Relaxed structures: MgMn2Cl6

One point defect at a time was put into MgMn2Cl6: Mg vacancy; Cl vacancy (next to 3 Mn); Cu interstitial. The perfect cell has 36 atoms. Its lattice was held, and the atoms relaxed.

A neutral Mg vacancy in MgMn2Cl6 (C2/m), 36-atom cell, spin-polarized, not the ground state, relaxed in r2SCAN+rVV10:
{"group": "P-1", "cell": {"a": 9.579, "b": 9.667, "c": 10.255, "alpha": 74.35, "beta": 73.24, "gamma": 64.4}, "sites": [["Cl", "2i", 0.0064, 0.9967, 0.2525], ["Cl", "2i", 0.0704, 0.5713, 0.8347], ["Cl", "2i", 0.086, 0.5822, 0.3374], ["Cl", "2i", 0.1457, 0.1956, 0.9196], ["Cl", "2i", 0.1739, 0.1661, 0.4097], ["Cl", "2i", 0.2376, 0.7244, 0.014], ["Cl", "2i", 0.2589, 0.7454, 0.4952], ["Cl", "2i", 0.307, 0.349, 0.0893], ["Cl", "2i", 0.343, 0.3307, 0.5806], ["Cl", "2i", 0.4041, 0.9188, 0.1676], ["Cl", "2i", 0.426, 0.914, 0.6638], ["Cl", "2i", 0.4864, 0.5065, 0.2585], ["Mg", "1h", 0.5, 0.5, 0.5], ["Mg", "2i", 0.2372, 0.7559, 0.2514], ["Mn", "2i", 0.0804, 0.5861, 0.0909], ["Mn", "2i", 0.1533, 0.1564, 0.1693], ["Mn", "2i", 0.3314, 0.335, 0.3375], ["Mn", "2i", 0.413, 0.9171, 0.417]]}

A neutral Mg vacancy in MgMn2Cl6 (C2/m), 36-atom cell, spin-polarized, not the ground state, relaxed in rVV10:
{"group": "P-1", "cell": {"a": 9.607, "b": 9.758, "c": 10.294, "alpha": 74.27, "beta": 72.28, "gamma": 64.22}, "sites": [["Cl", "2i", 0.0057, 0.999, 0.2519], ["Cl", "2i", 0.0704, 0.5728, 0.8317], ["Cl", "2i", 0.0855, 0.5831, 0.3394], ["Cl", "2i", 0.1487, 0.1945, 0.9172], ["Cl", "2i", 0.1732, 0.1662, 0.4111], ["Cl", "2i", 0.2412, 0.7246, 0.0116], ["Cl", "2i", 0.2569, 0.7465, 0.4959], ["Cl", "2i", 0.3099, 0.3473, 0.0871], ["Cl", "2i", 0.3413, 0.3308, 0.5812], ["Cl", "2i", 0.4066, 0.9192, 0.1651], ["Cl", "2i", 0.4225, 0.9151, 0.6661], ["Cl", "2i", 0.4901, 0.5057, 0.2565], ["Mg", "1h", 0.5, 0.5, 0.5], ["Mg", "2i", 0.2386, 0.756, 0.2498], ["Mn", "2i", 0.0808, 0.5877, 0.0908], ["Mn", "2i", 0.154, 0.156, 0.1678], ["Mn", "2i", 0.3333, 0.3349, 0.3356], ["Mn", "2i", 0.413, 0.9171, 0.4173]]}

A neutral Cl vacancy (next to 3 Mn) in MgMn2Cl6 (C2/m), 36-atom cell, spin-polarized, not the ground state, relaxed in r2SCAN+rVV10:
35
Lattice="-7.8472 5.4792 -0.3866 -6.0126 -1.8264 -7.3461 -1.8346 -7.3057 6.9596" pbc="T T T"
Cl -14.223 1.867 -6.025
Mn -11.792 1.951 -5.266
Cl -9.463 -1.815 -4.518
Cl -9.419 1.825 -4.547
Cl -12.256 0.109 -3.598
Mn -9.906 3.65 -2.958
Mn -9.853 -3.653 -2.819
Mn -9.856 0.009 -2.812
Cl -7.448 3.656 -2.063
Cl -7.451 -7.316 -2.045
Cl -7.447 -3.65 -2.037
Cl -7.451 0.004 -2.041
Cl -10.259 1.884 -1.178
Cl -10.228 -5.493 -1.109
Cl -10.249 -1.821 -1.117
Cl -2.429 -0.052 -0.799
Mg -7.826 -5.5 -0.359
Mg -7.858 -1.822 -0.368
Mg -7.842 1.865 -0.386
Mg -7.872 5.456 -0.405
Cl -13.286 -3.658 -0.064
Cl -5.451 -5.499 0.367
Cl -5.475 -1.822 0.365
Cl -5.459 1.847 0.363
Cl -8.206 -7.363 1.314
Cl -8.26 -3.666 1.295
Cl -8.272 0.03 1.281
Mn -5.78 -7.44 2.08
Mn -5.856 -3.687 2.059
Mn -5.863 0.043 2.056
Cl -11.255 -1.829 2.412
Cl -3.446 -3.66 2.827
Cl -6.244 -5.587 3.742
Cl -6.251 -1.824 3.749
Mn -3.848 -5.485 4.528

A neutral Cl vacancy (next to 3 Mn) in MgMn2Cl6 (C2/m), 36-atom cell, spin-polarized, not the ground state, relaxed in rVV10:
35
Lattice="-7.8412 5.5324 -0.4562 -6.0698 -1.8441 -7.4149 -1.7714 -7.3765 6.9587" pbc="T T T"
Mg -6.075 -1.822 -7.341
Cl -14.274 1.824 -6.154
Mn -11.816 1.621 -5.579
Cl -9.473 -1.83 -4.647
Cl -9.537 1.923 -4.612
Cl -12.326 0.059 -3.716
Mn -9.893 -3.683 -2.929
Mn -9.917 -0.02 -2.914
Mn -9.581 3.693 -2.859
Cl -7.461 -3.667 -2.154
Cl -7.469 -0.009 -2.152
Cl -7.444 -7.393 -2.1
Cl -7.279 3.696 -2.053
Cl -10.276 -5.541 -1.183
Cl -10.289 -1.839 -1.184
Cl -10.243 1.908 -1.225
Cl -2.388 -0.058 -0.748
Mg -7.875 -5.503 -0.477
Mg -7.877 -1.847 -0.449
Mg -7.856 1.795 -0.438
Cl -13.29 -3.675 0.009
Cl -5.422 -5.424 0.169
Cl -5.407 1.72 0.19
Cl -5.459 -1.845 0.251
Cl -8.27 -3.693 1.232
Cl -8.282 -0.009 1.237
Cl -8.222 -7.345 1.269
Mn -5.753 -7.142 1.839
Mn -5.823 -3.644 2.015
Mn -5.831 -0.055 2.026
Cl -11.303 -1.917 2.352
Cl -3.401 -3.706 2.779
Cl -6.24 -5.594 3.705
Cl -6.251 -1.846 3.765
Mn -3.821 -5.522 4.51

A neutral Cu interstitial in MgMn2Cl6 (C2/m), 36-atom cell, spin-polarized, not the ground state, relaxed in r2SCAN+rVV10:
37
Lattice="-7.8472 5.4792 -0.3866 -6.0126 -1.8264 -7.3461 -1.8346 -7.3057 6.9596" pbc="T T T"
Mn -11.813 1.838 -5.306
Cl -9.371 -1.805 -4.544
Cl -9.413 1.871 -4.518
Cl -12.224 0.025 -3.604
Cl -4.447 -1.816 -3.232
Mn -9.76 -3.628 -2.832
Mn -9.828 0.015 -2.843
Mn -9.951 3.69 -2.838
Cl -7.404 0.056 -2.058
Cl -7.374 -7.323 -2.046
Cl -7.363 -3.634 -2.034
Cl -7.44 3.672 -2.042
Cl -10.187 -5.466 -1.141
Cl -10.169 -1.803 -1.124
Cl -10.207 1.854 -1.118
Cl -2.339 0.016 -0.722
Mg -7.795 -5.487 -0.417
Mg -7.784 -1.778 -0.414
Mg -7.834 -9.066 -0.317
Mg -7.847 1.796 -0.326
Cl -13.281 -3.649 -0.06
Cl -5.397 -5.503 0.296
Cl -5.393 -1.763 0.297
Cl -5.438 1.858 0.318
Cl -8.22 -7.244 1.304
Cl -8.248 -3.633 1.251
Cl -8.207 -0.019 1.308
Cl -8.233 3.668 1.269
Mn -5.54 -3.636 1.881
Mn -5.772 -7.295 2.037
Mn -5.758 0.035 2.044
Cl -11.222 -1.828 2.425
Cl -3.303 -3.639 2.826
Cu -7.52 -3.633 3.496
Cl -6.192 -5.521 3.785
Cl -6.182 -1.752 3.783
Mn -3.763 -5.474 4.509

A neutral Cu interstitial in MgMn2Cl6 (C2/m), 36-atom cell, spin-polarized, not the ground state, relaxed in rVV10:
37
Lattice="-7.8412 5.5324 -0.4562 -6.0698 -1.8441 -7.4149 -1.7714 -7.3765 6.9587" pbc="T T T"
Mg -6.063 -1.783 -7.336
Mn -11.843 1.854 -5.418
Cl -9.389 -1.821 -4.647
Cl -9.428 1.888 -4.623
Cl -12.265 0.031 -3.694
Cl -4.492 -1.84 -3.251
Mn -9.775 -3.648 -2.904
Mn -9.841 0.025 -2.933
Mn -9.971 3.714 -2.918
Cl -7.369 -7.393 -2.118
Cl -7.361 -3.667 -2.112
Cl -7.4 0.056 -2.134
Cl -7.438 3.707 -2.114
Cl -10.215 -5.522 -1.22
Cl -10.2 -1.809 -1.196
Cl -10.226 1.87 -1.18
Cl -2.365 0.01 -0.715
Mg -7.812 -5.539 -0.482
Mg -7.799 -1.791 -0.482
Mg -7.844 1.816 -0.389
Cl -13.25 -3.683 -0.191
Cl -5.381 -5.564 0.222
Cl -5.375 -1.769 0.219
Cl -5.412 1.875 0.256
Cl -8.304 -3.667 1.163
Cl -8.229 3.703 1.221
Cl -8.221 -7.315 1.254
Cl -8.205 -0.019 1.258
Mn -5.377 -3.667 1.744
Mn -5.756 -7.391 1.997
Mn -5.737 0.061 2.005
Cl -11.184 -1.846 2.327
Cl -3.218 -3.676 2.81
Cu -7.428 -3.673 3.345
Cl -6.161 -5.594 3.759
Cl -6.149 -1.755 3.752
Mn -3.718 -5.541 4.508
